Relaxed structures from a DFT study of a regular O atom near the interface of amorphous SiO2 on amorphous InGaZnO4 (model 2)

They can include metastable forms and reference structures, such as a clean host or a free molecule. Learned potentials proposed many of the starting structures, and made any amorphous part.

A reaction's end (Ga20HIn20O150Si35Zn20, charge +1), relaxed in r2SCAN:
246
Lattice="11 0 0 0 11 0 0 0 26.7144" pbc="T T T"
In 8.412 5.765 0.069
In 0.016 9.03 0.062
Zn 9.041 1.149 0.229
O 7.003 1.433 0.158
O 3.55 9.061 0.152
O 7.265 3.941 0.524
Zn 10.741 3.505 0.612
O 6.729 6.895 0.728
O 6.833 9.476 0.903
Zn 5.917 0.157 0.999
O 9.768 10.54 0.988
Ga 2.558 10.528 1.103
Zn 2.682 7.577 1.249
O 9.755 7.804 1.289
Zn 2.361 2.557 1.731
O 3.972 6.25 1.692
O 4.239 0.054 1.795
O 9.549 2.405 1.781
O 1.46 9.18 1.812
O 1.022 4.08 2.016
O 9.08 5.325 2.086
O 1.63 0.854 2.152
Zn 10.719 6.541 2.342
In 8.518 9.221 2.265
Zn 10.573 0.728 2.442
In 7.902 3.436 2.578
In 5.736 6.662 2.584
O 1.492 6.837 2.944
O 3.536 3.337 2.97
In 2.846 5.254 3.19
O 6.601 2.004 3.349
O 7.473 7.644 3.454
Ga 4.554 10.27 3.466
O 8.936 10.822 3.53
O 6.754 5.07 3.645
Ga 1.624 8.593 3.639
O 3.527 8.765 3.724
In 0.063 3.614 3.796
Ga 8.494 5.986 3.827
O 6.353 10.19 3.763
Zn 4.821 2.403 4.02
Zn 1.912 0.829 4.252
O 0.161 1.642 4.251
Ga 7.359 0.667 4.407
O 9.145 4.072 4.401
O 4.438 6.269 4.423
O 10.068 6.736 4.42
O 3.848 0.639 4.486
O 0.902 10.017 4.613
Zn 10.078 0.106 5.144
O 1.536 4.646 5.083
Zn 6.863 8.68 5.11
Ga 5.726 5.153 5.328
Ga 3.709 7.723 5.462
O 1.781 7.785 5.549
O 8.612 1.348 5.638
O 4.565 3.65 5.602
O 5.019 9.02 5.99
Ga 2.762 3.623 6.131
In 0.241 6.337 6.109
O 6.637 6.746 6.141
O 8.288 9.575 6.087
O 6.148 0.983 6.234
O 2.361 1.804 6.296
In 9.007 3.254 6.399
O 7.027 4.239 6.419
In 4.276 0.092 6.505
Ga 1.069 9.483 6.457
O 10.965 10.974 6.931
O 3.954 6.679 7.044
O 9.528 5.326 7.14
Zn 7.825 0.399 7.262
Zn 6.115 2.704 7.261
Ga 7.709 5.803 7.341
O 2.669 9.891 7.256
Ga 0.872 1.492 7.402
O 10.858 3.022 7.407
O 10.843 8.316 7.432
Zn 5.545 7.752 7.503
Ga 9.03 8.839 7.554
O 2.791 4.115 7.896
O 8.015 2.283 8.119
O 1.042 6.101 8.185
Ga 2.947 5.947 8.366
O 8.171 7.43 8.389
O 4.403 0.606 8.59
Zn 10.94 4.527 8.632
O 8.352 10.143 8.758
Zn 3.314 2.502 8.86
O 5.383 3.061 9.016
O 1.633 1.446 9.088
O 7.152 5.263 9.094
O 5.373 8.671 9.118
Ga 0.631 7.81 9.213
In 3.515 9.701 9.155
O 2.548 7.74 9.555
Ga 8.566 2.716 9.792
O 4.113 5.725 9.845
Ga 8.681 6.187 9.837
Ga 5.618 4.641 9.938
Zn 9.844 10.589 9.95
O 0.5 9.588 9.978
O 9.916 1.518 10.173
O 9.46 4.396 10.154
In 7.069 8.968 10.227
O 10.3 7.084 10.255
In 5.24 1.326 10.423
Ga 0.649 2.019 10.502
O 3.659 2.632 10.85
O 1.01 3.825 10.855
O 3.474 10.602 11.044
O 7.329 2.169 11.094
Ga 3.656 7.086 11.13
O 7.837 7.134 11.209
O 6.084 10.598 11.304
O 8.738 9.754 11.476
Ga 2.714 3.915 11.647
In 1.536 10.139 11.695
O 5.867 4.734 11.789
Zn 10.545 4.684 11.908
O 5.223 7.801 11.983
O 0.855 1.111 12.079
O 2.921 5.695 12.247
In 9.602 7.96 12.254
O 2.645 8.29 12.265
In 7.663 0.414 12.358
Zn 6.894 3.373 12.688
In 4.383 9.659 12.715
In 6.65 6.399 12.802
O 10.702 6.303 12.882
Zn 1.399 7.054 13.091
O 0.223 9.111 13.238
O 6.17 1.782 13.446
O 2.575 3.411 13.429
O 10.296 3.443 13.598
O 8.019 4.711 13.617
O 2.362 10.54 13.777
In 0.923 2.093 13.871
O 8.071 7.59 13.884
O 8.818 0.621 13.951
In 3.393 5.091 14.245
O 5.503 10.437 14.239
Si 1.048 9.896 14.423
Si 9.169 4.08 14.608
O 5.242 6.164 14.601
Si 5.587 0.971 14.728
O 0.086 0.094 14.989
O 2.108 6.517 15.05
O 4.141 1.585 15.172
Si 9.458 10.918 15.211
Si 8.116 8.06 15.427
O 8.369 3.001 15.524
O 9.012 9.389 15.457
O 1.605 2.484 15.727
O 9.91 5.017 15.743
Si 5.215 7.331 15.721
O 3.93 8.28 15.658
O 1.317 8.934 15.687
O 6.537 8.174 15.906
O 6.548 1.161 16.037
Si 2.389 7.799 15.997
Si 3.132 2.396 16.1
O 3.836 4.007 16.179
Si 7.948 1.811 16.527
O 9.116 0.702 16.574
O 8.696 7.093 16.567
Si 9.495 5.804 17.099
O 4.873 6.339 17.15
O 6.212 4.12 17.43
Si 4.724 4.616 17.404
O 3.195 1.916 17.628
O 2.368 7.573 17.581
H 4.56 6.79 17.994
O 7.873 2.337 18.061
O 8.565 4.921 18.086
O 10.677 6.309 18.097
O 0.774 0.78 18.383
Si 7.462 3.829 18.47
Si 2.058 1.744 18.763
O 4.013 4.503 18.812
O 1.475 3.179 19.231
Si 2.557 7.894 19.15
O 9.89 9.775 19.237
Si 10.88 0.049 19.54
O 3.044 9.381 19.499
O 3.804 6.92 19.551
Si 10.886 6.536 19.704
O 2.938 1.035 19.926
O 1.246 7.401 19.914
O 7.054 3.942 20.01
Si 3.863 5.408 20.169
O 9.971 1.142 20.339
O 0.048 5.079 20.416
O 9.74 7.44 20.413
Si 2.592 10.577 20.525
Si 1.239 3.99 20.616
Si 9.322 8.999 20.596
O 0.996 10.474 20.582
O 2.575 4.874 20.94
O 7.733 9.053 20.958
O 5.171 5.411 21.054
Si 6.446 4.487 21.415
Si 9.435 0.6 21.786
O 1.043 2.881 21.77
O 9.867 9.989 21.818
O 7.813 0.544 21.883
O 3.219 10.475 21.975
O 7.47 5.416 22.195
Si 7.274 10.02 22.219
O 5.877 3.24 22.256
O 5.681 9.887 22.302
O 10.084 1.541 22.919
Si 4.428 10.606 23.022
Si 0.511 2.277 23.177
O 8.838 7.404 23.34
O 4.89 1.104 23.381
O 9.7 4.998 23.387
Si 8.326 5.864 23.497
Si 5.321 2.628 23.63
O 7.879 9.732 23.7
O 1.417 1.216 24.019
O 3.969 3.368 24.19
O 0.538 3.491 24.224
O 0.991 6.017 24.287
Si 8.899 8.654 24.375
O 3.91 9.908 24.368
Si 10.834 4.902 24.507
O 6.481 2.81 24.754
O 3.258 7.348 24.818
O 10.336 9.157 24.831
O 7.598 5.606 24.884
Si 2.096 6.382 25.412
O 5.615 8.34 25.45
Si 4.031 8.665 25.384
Si 1.227 1.268 25.651
Si 3.483 3.524 25.728
O 8.185 8.16 25.776
O 2.784 4.963 25.934
O 10.265 4.909 26.045
O 10.802 1.833 26.176
O 2.397 2.364 26.254
O 1.555 10.809 26.256
Si 6.389 2.892 26.377
Si 6.769 8.248 26.545
O 1.33 7.157 26.604
O 4.784 3.166 26.672

A reaction's end (Ga20HIn20O150Si35Zn20, charge +1), relaxed in r2SCAN:
246
Lattice="11 0 0 0 11 0 0 0 26.7144" pbc="T T T"
In 8.4 5.799 0.093
In 10.984 9.03 0.052
O 3.515 9.055 0.147
Zn 9.016 1.157 0.228
O 6.98 1.46 0.154
O 7.239 3.961 0.535
Zn 10.72 3.514 0.603
O 6.704 6.917 0.739
O 6.782 9.49 0.904
Zn 5.88 0.178 0.961
O 9.733 10.54 0.985
Ga 2.531 10.518 1.093
Zn 2.656 7.565 1.234
O 9.717 7.795 1.277
Zn 2.347 2.547 1.711
O 3.944 6.24 1.689
O 4.214 0.057 1.783
O 9.541 2.41 1.799
O 1.432 9.174 1.811
O 1.013 4.076 2.007
O 9.068 5.326 2.101
O 1.606 0.847 2.151
In 8.478 9.221 2.249
Zn 10.695 6.554 2.345
Zn 10.553 0.716 2.436
In 7.881 3.44 2.573
In 5.71 6.655 2.582
O 1.47 6.829 2.948
O 3.506 3.316 2.977
In 2.821 5.239 3.179
O 6.59 2.002 3.352
Ga 4.544 10.267 3.446
O 7.451 7.641 3.453
O 8.926 10.807 3.53
O 6.738 5.065 3.644
Ga 1.616 8.587 3.632
O 3.52 8.76 3.716
In 0.036 3.592 3.766
Ga 8.475 5.987 3.833
O 6.34 10.187 3.762
Zn 4.808 2.395 4.011
Zn 1.903 0.818 4.232
O 0.155 1.632 4.266
Ga 7.355 0.66 4.394
O 9.135 4.068 4.405
O 4.422 6.254 4.416
O 10.044 6.747 4.427
O 3.836 0.629 4.476
O 0.892 10.006 4.614
Zn 10.074 0.094 5.141
O 1.517 4.623 5.082
Zn 6.852 8.677 5.101
Ga 5.714 5.139 5.325
Ga 3.706 7.712 5.452
O 1.779 7.773 5.547
O 8.604 1.329 5.635
O 4.555 3.637 5.599
O 5.012 9.009 5.987
Ga 2.752 3.603 6.124
In 0.243 6.315 6.086
O 6.637 6.724 6.134
O 8.272 9.561 6.097
O 6.141 0.966 6.237
O 2.371 1.782 6.317
In 9.012 3.23 6.39
O 7.024 4.214 6.411
Ga 1.061 9.466 6.449
In 4.266 0.084 6.493
O 10.954 10.954 6.942
O 3.969 6.668 7.034
O 9.538 5.299 7.133
O 2.658 9.886 7.248
Zn 7.817 0.368 7.253
Zn 6.12 2.68 7.254
Ga 7.715 5.774 7.324
Ga 0.875 1.464 7.41
O 10.85 2.985 7.424
O 10.841 8.302 7.432
Zn 5.558 7.746 7.495
Ga 9.022 8.813 7.553
O 2.789 4.091 7.894
O 8.035 2.251 8.12
O 1.057 6.083 8.164
Ga 2.962 5.923 8.346
O 8.175 7.394 8.371
O 4.4 0.583 8.591
Zn 10.957 4.512 8.606
O 8.349 10.117 8.768
Zn 3.313 2.475 8.858
O 5.39 3.022 9.007
O 1.617 1.421 9.107
O 7.184 5.214 9.082
O 5.4 8.7 9.095
In 3.514 9.678 9.134
Ga 0.654 7.785 9.189
O 2.569 7.718 9.528
Ga 8.592 2.712 9.777
O 4.147 5.711 9.812
Ga 8.706 6.163 9.808
Ga 5.638 4.605 9.914
Zn 9.883 10.561 9.889
O 0.532 9.564 9.98
O 9.496 4.377 10.144
O 10.327 7.059 10.231
O 9.9 1.485 10.268
In 7.057 8.943 10.272
In 5.234 1.28 10.429
Ga 0.657 1.994 10.538
O 3.673 2.607 10.846
O 1.04 3.792 10.885
O 3.504 10.597 11.026
O 7.33 2.168 11.077
Ga 3.688 7.053 11.1
O 7.881 7.12 11.179
O 6.118 10.599 11.429
O 8.794 9.729 11.455
Ga 2.753 3.901 11.658
In 1.561 10.122 11.697
O 5.882 4.715 11.757
Zn 10.585 4.685 11.9
O 5.288 7.828 11.898
O 0.914 1.093 12.117
O 2.972 5.68 12.239
In 9.681 7.94 12.218
O 2.691 8.262 12.222
In 7.837 0.458 12.259
Zn 6.885 3.357 12.673
In 4.387 9.613 12.671
In 6.703 6.383 12.758
O 10.776 6.3 12.861
Zn 1.474 7.038 13.147
O 0.332 9.077 13.274
O 2.655 3.399 13.436
O 6.192 1.748 13.474
O 8.047 4.701 13.544
O 10.337 3.471 13.615
O 8.181 7.58 13.817
O 2.514 10.465 13.772
O 8.949 0.699 13.882
In 0.973 2.139 13.885
In 3.482 5.088 14.254
O 5.316 6.202 14.422
O 5.509 10.466 14.382
Si 1.184 9.861 14.451
Si 9.172 4.103 14.583
Si 5.647 1.097 14.829
O 0.209 0.081 14.959
O 2.19 6.518 15.064
H 5.721 9.802 15.069
Si 9.57 10.972 15.146
O 4.192 1.612 15.272
Si 8.179 8.113 15.337
O 9.03 9.471 15.356
O 8.326 3.02 15.458
O 4.053 8.233 15.601
O 1.651 2.521 15.735
O 9.831 5.055 15.742
Si 5.326 7.229 15.701
O 6.564 8.277 15.685
O 1.465 8.934 15.737
Si 2.535 7.774 16.045
O 6.647 1.14 16.093
Si 3.167 2.484 16.168
O 3.898 4.044 16.171
O 9.242 0.774 16.503
Si 8.051 1.855 16.532
O 8.708 7.198 16.531
O 5.2 6.249 16.976
Si 9.37 5.838 17.092
Si 4.7 4.777 17.448
O 2.59 7.528 17.621
O 3.179 1.995 17.688
O 5.944 3.875 17.856
O 8.267 5.028 17.945
O 8.006 2.4 18.043
O 10.542 6.234 18.13
O 0.756 0.818 18.406
Si 7.413 3.808 18.555
O 3.668 4.884 18.651
Si 2.023 1.804 18.803
Si 2.587 7.95 19.192
O 9.865 9.81 19.244
O 1.408 3.223 19.261
O 2.999 9.49 19.433
Si 10.859 0.081 19.56
Si 10.853 6.588 19.697
O 1.13 7.568 19.744
O 2.897 1.108 19.977
O 3.652 7.082 20.022
O 7.354 3.847 20.156
Si 3.807 5.49 20.162
O 9.934 1.168 20.349
O 9.688 7.461 20.424
O 0.127 5.185 20.477
Si 2.564 10.625 20.523
Si 9.288 9.025 20.596
O 0.967 10.524 20.616
Si 1.259 4.029 20.66
O 5.271 5.268 20.726
O 2.656 4.776 21.028
O 7.697 9.084 20.954
Si 6.482 4.452 21.39
Si 9.394 0.623 21.79
O 0.982 2.908 21.79
O 9.826 10.011 21.824
O 7.771 0.57 21.886
O 3.195 10.487 21.972
Si 7.241 10.043 22.217
O 5.832 3.258 22.253
O 7.341 5.47 22.263
O 5.651 9.9 22.315
O 10.038 1.548 22.94
Si 4.396 10.619 23.023
Si 0.463 2.291 23.186
O 4.86 1.115 23.399
O 9.618 5.003 23.407
O 8.796 7.42 23.36
Si 8.256 5.891 23.526
Si 5.287 2.644 23.625
O 7.848 9.76 23.702
O 1.382 1.234 24.024
O 3.934 3.38 24.192
O 0.474 3.498 24.244
O 0.933 6.024 24.283
Si 8.863 8.682 24.377
O 3.876 9.919 24.371
Si 10.773 4.912 24.507
O 6.448 2.84 24.753
O 3.211 7.353 24.809
O 10.307 9.175 24.828
O 7.554 5.649 24.931
Si 2.047 6.386 25.399
O 5.574 8.333 25.447
Si 3.991 8.666 25.372
Si 1.199 1.273 25.652
Si 3.452 3.536 25.726
O 8.152 8.206 25.787
O 2.738 4.97 25.929
O 10.229 4.924 26.057
O 10.778 1.834 26.194
O 2.373 2.368 26.261
O 1.525 10.812 26.256
Si 6.363 2.922 26.374
Si 6.729 8.262 26.542
O 1.291 7.16 26.601
O 4.755 3.19 26.676

A reaction's end (Ga20HIn20O150Si35Zn20, charge +1), relaxed in HSE06:
246
Lattice="11 0 0 0 11 0 0 0 26.7144" pbc="T T T"
In 8.33 5.704 0.049
O 6.938 1.411 0.098
In 10.987 9.05 0.075
O 3.515 9.071 0.119
Zn 8.998 1.155 0.2
O 7.22 3.9 0.508
Zn 10.69 3.524 0.617
O 6.704 6.878 0.73
Zn 5.863 0.113 0.915
O 6.798 9.446 0.909
O 9.734 10.561 0.978
Ga 2.537 10.539 1.104
Zn 2.669 7.579 1.219
O 9.77 7.863 1.341
O 9.485 2.4 1.746
Zn 2.324 2.593 1.724
O 3.972 6.279 1.713
O 4.225 0.033 1.791
O 1.46 9.186 1.81
O 0.968 4.088 2.023
O 1.625 0.874 2.145
O 9.04 5.337 2.054
Zn 10.716 6.549 2.331
In 8.5 9.243 2.259
Zn 10.546 0.761 2.422
In 7.89 3.442 2.581
In 5.736 6.671 2.595
O 1.497 6.845 2.944
O 3.496 3.362 2.978
In 2.861 5.286 3.204
O 6.598 2.035 3.379
O 7.465 7.654 3.452
Ga 4.555 10.285 3.469
O 8.926 10.823 3.531
O 6.756 5.085 3.644
Ga 1.636 8.602 3.633
O 3.531 8.782 3.736
In 0.082 3.635 3.83
Ga 8.492 5.995 3.8
O 6.348 10.208 3.778
Zn 4.8 2.423 4.013
Zn 1.907 0.831 4.239
O 0.157 1.659 4.228
Ga 7.361 0.681 4.402
O 9.149 4.065 4.374
O 4.445 6.284 4.427
O 10.073 6.707 4.407
O 3.85 0.646 4.496
O 0.916 10.021 4.613
Zn 10.088 0.123 5.135
O 1.541 4.664 5.093
Zn 6.875 8.698 5.114
Ga 5.738 5.162 5.329
Ga 3.716 7.738 5.463
O 1.785 7.798 5.547
O 8.611 1.349 5.636
O 4.566 3.68 5.589
O 5.026 9.028 5.991
Ga 2.775 3.642 6.136
In 0.257 6.358 6.093
O 6.639 6.735 6.147
O 8.295 9.576 6.116
O 6.155 0.98 6.258
O 2.362 1.833 6.291
In 9.006 3.249 6.376
O 7.045 4.234 6.413
In 4.296 0.089 6.509
Ga 1.093 9.502 6.456
O 10.992 10.991 6.918
O 3.952 6.708 7.046
O 9.547 5.325 7.095
Zn 7.846 0.386 7.265
Zn 6.153 2.698 7.272
Ga 7.732 5.798 7.326
O 2.69 9.905 7.267
Ga 0.883 1.511 7.396
O 10.851 3.023 7.376
Zn 5.553 7.758 7.502
O 10.874 8.346 7.453
Ga 9.055 8.84 7.571
O 2.814 4.129 7.899
O 8.051 2.277 8.129
O 1.055 6.111 8.166
Ga 2.958 5.959 8.364
O 8.217 7.405 8.358
O 4.41 0.613 8.596
Zn 10.916 4.549 8.566
O 8.382 10.124 8.788
Zn 3.323 2.511 8.871
O 5.408 3.064 9.016
O 1.628 1.478 9.085
O 7.175 5.269 9.079
O 5.422 8.723 9.095
Ga 0.657 7.82 9.22
In 3.549 9.699 9.156
O 2.565 7.748 9.555
Ga 8.6 2.713 9.8
O 4.147 5.75 9.825
Ga 8.702 6.195 9.814
Ga 5.64 4.652 9.918
Zn 9.86 10.585 9.993
O 9.492 4.401 10.127
O 0.504 9.566 10.069
O 9.937 1.516 10.222
O 10.325 7.075 10.242
In 7.077 8.99 10.257
In 5.278 1.331 10.399
Ga 0.675 1.998 10.534
O 3.707 2.627 10.857
O 1.046 3.781 10.934
O 3.501 10.57 11.043
O 7.352 2.173 11.102
Ga 3.683 7.077 11.134
O 7.876 7.159 11.177
O 6.124 10.636 11.323
O 8.752 9.752 11.516
Ga 2.757 3.89 11.676
In 1.589 10.111 11.749
O 5.899 4.747 11.761
Zn 10.586 4.712 11.891
O 5.276 7.827 11.926
O 0.919 1.089 12.108
O 2.973 5.673 12.245
In 9.662 7.966 12.222
O 2.709 8.267 12.278
In 7.707 0.442 12.38
Zn 6.866 3.369 12.687
In 6.693 6.417 12.743
In 4.438 9.659 12.701
O 10.753 6.325 12.858
Zn 1.434 7.092 13.167
O 0.333 9.041 13.345
O 6.224 1.758 13.506
O 2.646 3.403 13.46
O 10.331 3.485 13.628
O 8.037 4.73 13.559
O 9.019 0.686 13.849
O 8.159 7.582 13.837
O 2.469 10.487 13.79
In 0.948 2.132 13.857
In 3.441 5.105 14.235
O 5.527 10.413 14.259
O 5.285 6.19 14.476
Si 1.184 9.857 14.497
Si 9.136 4.07 14.573
Si 5.623 0.935 14.775
O 0.204 0.056 15.022
O 2.184 6.52 15.086
Si 9.569 10.972 15.147
O 4.19 1.551 15.249
O 8.252 2.973 15.378
Si 8.225 8.103 15.354
O 9.011 9.485 15.36
O 1.633 2.46 15.707
Si 5.384 7.207 15.726
O 9.763 4.935 15.825
O 1.531 8.945 15.785
O 4.086 8.097 15.888
O 6.668 8.106 15.87
O 6.604 1.099 16.081
Si 3.15 2.395 16.11
Si 2.508 7.726 16.121
O 3.881 3.998 16.156
O 9.209 0.778 16.493
Si 7.994 1.827 16.471
O 8.924 7.23 16.508
O 5.489 6.032 17.037
Si 9.289 5.794 17.103
H 6.45 5.886 17.325
Si 4.621 4.573 17.489
O 3.151 1.997 17.663
O 2.45 7.407 17.683
O 7.895 5.157 17.775
O 8.046 2.474 17.961
O 5.817 3.683 18
O 10.343 5.982 18.297
O 0.736 0.772 18.413
Si 7.353 3.784 18.538
O 3.6 4.942 18.621
Si 2.008 1.755 18.782
Si 2.481 7.876 19.234
O 1.406 3.172 19.273
O 9.882 9.738 19.273
O 2.893 9.415 19.436
Si 10.841 0.04 19.57
Si 10.77 6.471 19.797
O 1.032 7.466 19.776
O 2.91 1.038 19.921
O 7.412 3.893 20.129
O 3.57 7.048 20.08
Si 3.782 5.467 20.172
O 9.889 1.117 20.332
O 9.633 7.397 20.491
Si 2.54 10.586 20.516
O 0.129 5.099 20.589
O 5.281 5.241 20.633
Si 9.278 8.979 20.624
Si 1.271 3.947 20.688
O 0.946 10.539 20.653
O 2.681 4.686 21.031
O 7.687 9.059 20.96
Si 6.494 4.468 21.359
Si 9.38 0.587 21.789
O 1.021 2.807 21.791
O 9.81 9.978 21.837
O 7.762 0.54 21.893
O 3.203 10.445 21.946
O 5.842 3.28 22.22
O 7.329 5.508 22.221
Si 7.241 10.014 22.229
O 5.653 9.873 22.308
O 10.029 1.519 22.924
Si 4.401 10.608 22.995
Si 0.451 2.252 23.19
O 4.852 1.119 23.312
O 9.596 5.008 23.389
O 8.793 7.417 23.363
Si 8.239 5.897 23.505
Si 5.282 2.639 23.582
O 7.843 9.739 23.714
O 1.366 1.216 24.04
O 3.931 3.368 24.153
O 0.444 3.494 24.198
O 0.921 6.012 24.277
Si 8.862 8.666 24.394
O 3.907 9.928 24.358
Si 10.753 4.906 24.488
O 6.434 2.811 24.715
O 3.199 7.373 24.775
O 7.507 5.63 24.883
O 10.296 9.163 24.854
Si 2.047 6.394 25.375
Si 3.995 8.668 25.357
O 5.572 8.315 25.457
Si 1.194 1.286 25.665
Si 3.449 3.539 25.686
O 8.152 8.161 25.788
O 2.765 4.985 25.881
O 10.194 4.913 26.027
O 10.775 1.852 26.183
O 2.36 2.397 26.237
Si 6.34 2.875 26.339
O 1.528 10.834 26.271
Si 6.733 8.225 26.545
O 4.743 3.176 26.631
O 1.306 7.161 26.584
